Relaxed structures: CaHfO3/KNbO3 on KNbO3(001)

Each layer is strained to the substrate's lattice, and an alloy is one ordered cell. In a superlattice, the layers' middles were held while the interfaces relaxed.

A superlattice of the two layers (Ca11Hf11K13Nb13O72), relaxed in r2SCAN:
120
Lattice="5.652 0 0 0 5.652 0 0 0 47.8794" pbc="T T T"
Nb 2.764 2.808 0.001
Hf 0.014 5.617 0.032
O 4.042 1.308 0.374
O 4.389 4.058 0.392
Ca 2.833 5.416 1.95
O 0.504 0.188 2.019
Ca 5.617 2.596 1.956
O 2.342 2.984 1.992
O 3.921 1.088 3.572
O 4.553 3.914 3.577
Hf 2.844 2.817 4.001
Hf 5.63 5.648 4.004
O 1.133 1.679 4.412
O 1.692 4.503 4.396
Ca 2.76 0.249 5.966
O 3.414 2.606 5.979
Ca 0.062 3.076 5.969
O 5.061 5.432 5.984
O 1.133 1.691 7.534
O 1.693 4.517 7.534
Hf 0 0 7.965
Hf 2.826 2.826 7.965
O 3.959 1.135 8.397
O 4.519 3.961 8.397
O 0.581 0.21 9.957
Ca 5.594 2.572 9.957
O 2.245 3.036 9.957
Ca 2.884 5.398 9.957
O 3.959 1.135 11.516
O 4.519 3.961 11.516
Hf 0 0 11.948
Hf 2.826 2.826 11.948
O 1.133 1.691 12.38
O 1.693 4.517 12.38
Ca 2.768 0.254 13.939
O 3.407 2.616 13.939
Ca 0.058 3.08 13.939
O 5.071 5.442 13.939
O 1.134 1.684 15.472
O 1.678 4.514 15.508
Hf 5.636 0.016 15.925
Hf 2.82 2.823 15.923
O 3.936 1.124 16.345
O 4.508 3.968 16.393
O 0.553 0.256 17.915
O 2.253 2.991 17.907
Ca 2.854 5.395 17.942
Ca 5.565 2.621 17.994
O 3.947 1.177 19.478
O 4.454 4.004 19.624
Hf 0.011 0.033 19.879
Hf 2.747 2.805 19.892
O 1.619 4.497 20.109
O 0.999 1.796 20.309
K 2.816 0.098 21.943
Ca 5.609 3.11 21.895
O 3.2 2.808 21.982
O 5.445 5.494 22.003
O 1.368 1.441 23.764
O 1.399 4.174 23.766
Nb 5.637 0.14 23.91
Nb 2.854 2.953 23.902
O 4.233 1.379 24.008
O 4.264 4.199 24.036
K 2.805 0.028 25.923
O 2.784 2.806 25.908
K 5.64 2.856 25.93
O 0.105 5.637 25.912
Nb 5.544 0.003 27.902
O 1.456 1.413 27.932
O 4.286 1.412 27.88
Nb 2.709 2.828 27.905
O 1.458 4.237 27.929
O 4.28 4.244 27.88
K 2.805 0 29.913
O 2.858 2.824 29.902
K 5.627 2.826 29.911
O 0.009 5.649 29.898
Nb 0 0 31.895
O 1.413 1.413 31.895
O 4.239 1.413 31.895
Nb 2.826 2.826 31.895
O 1.413 4.239 31.895
O 4.239 4.239 31.895
O -0.001 0 33.893
K 2.825 0 33.893
K 0.001 2.826 33.893
O 2.827 2.826 33.893
Nb 0 0 35.891
O 1.413 1.413 35.891
O 4.239 1.413 35.891
Nb 2.826 2.826 35.891
O 1.413 4.239 35.891
O 4.239 4.239 35.891
O 0.001 0 37.889
K 2.827 0 37.889
O 2.825 2.826 37.889
K 5.651 2.826 37.889
Nb 5.54 0.007 39.901
O 1.455 1.421 39.88
O 4.277 1.424 39.891
Nb 2.714 2.833 39.872
O 1.456 4.246 39.878
O 4.277 4.243 39.892
O 0.023 0.013 41.871
K 2.825 0.015 41.876
K 0.01 2.84 41.878
O 2.809 2.839 41.888
O 4.213 1.441 43.835
O 4.204 4.26 43.836
Nb 0.117 0.023 43.906
O 1.39 1.436 43.912
Nb 2.952 2.849 43.851
O 1.389 4.255 43.912
K 2.856 0.04 45.833
O 5.537 0.015 45.832
K 0.023 2.867 45.832
O 2.948 2.836 45.916
O 1.241 1.677 47.79
O 1.679 4.456 47.794
